Relaxed structures from a DFT study of the gas-phase ligand exchange NiCp2 + AlH3 → NiHCp + AlH2Cp

They can include metastable forms and fragments. Learned potentials proposed many of the starting structures.

A free molecule (5 C, 6 H and 1 Ni atoms, triplet), relaxed in ωB97X-D3(BJ):
12
pbc="F F F"
Ni 0.296 -1.306 -0.408
C 1.052 0.695 0.009
H 2.111 0.949 -0.018
C 0.328 0.248 1.148
H 0.743 0.074 2.141
C -1.013 -0.001 0.748
H -1.813 -0.375 1.387
C -1.126 0.314 -0.639
H -2.03 0.232 -1.244
C 0.149 0.745 -1.096
H 0.396 1.051 -2.113
H 0.909 -2.627 0.084

A free molecule (5 C, 6 H and 1 Ni atoms, singlet), relaxed in ωB97X-D3(BJ):
12
pbc="F F F"
Ni -0.768 -0.258 -1.136
C 1.008 0.588 -0.297
H 1.729 1.15 -0.89
C 1.037 -0.804 -0.039
H 1.781 -1.511 -0.406
C -0.117 -1.128 0.735
H -0.39 -2.123 1.087
C -0.824 0.08 1.018
H -1.744 0.164 1.596
C -0.15 1.138 0.359
H -0.451 2.185 0.347
H -1.111 0.519 -2.374

An intermediate (1 Al, 10 C, 13 H and 1 Ni atoms, triplet), relaxed in ωB97X-D3(BJ):
25
pbc="F F F"
Ni -0.009 -0.569 0.158
C -0.038 -2.717 0.64
H 0.803 -3.382 0.44
C -0.253 -1.972 1.838
H 0.399 -1.965 2.712
C -1.454 -1.231 1.685
H -1.884 -0.546 2.417
C -1.978 -1.505 0.387
H -2.878 -1.071 -0.049
C -1.117 -2.445 -0.243
H -1.232 -2.835 -1.255
C 2.045 1.379 0.437
H 2.999 0.99 0.793
C 1.835 2.081 -0.746
H 2.592 2.33 -1.491
C 0.432 2.362 -0.87
H 0 3.143 -1.506
C -0.209 1.849 0.317
H -1.255 2.001 0.587
C 0.79 1.257 1.12
H 0.653 0.9 2.142
Al -0.048 0.792 -2.223
H -1.635 0.709 -2.378
H 0.827 0.937 -3.546
H 0.616 -0.491 -1.364

The reactants' complex (1 Al, 10 C, 13 H and 1 Ni atoms, triplet), relaxed in ωB97X-D3(BJ):
25
pbc="F F F"
Ni 0.235 0.116 0.351
C -0.561 -1.952 -0.124
H -0.588 -2.511 -1.061
C 0.5 -2.008 0.826
H 1.451 -2.523 0.69
C 0.087 -1.298 1.986
H 0.675 -1.158 2.893
C -1.215 -0.773 1.745
H -1.8 -0.165 2.435
C -1.625 -1.187 0.45
H -2.601 -1.001 0
C 0.652 2.181 0.984
H 0.214 2.621 1.88
C 1.884 1.47 0.918
H 2.551 1.267 1.755
C 2.07 1.033 -0.423
H 2.911 0.452 -0.8
C 0.952 1.476 -1.188
H 0.808 1.319 -2.255
C 0.074 2.185 -0.315
H -0.876 2.636 -0.6
Al -1.393 -0.557 -2.405
H -2.469 -1.728 -2.412
H -1.927 0.922 -2.192
H -0.009 -0.818 -3.14
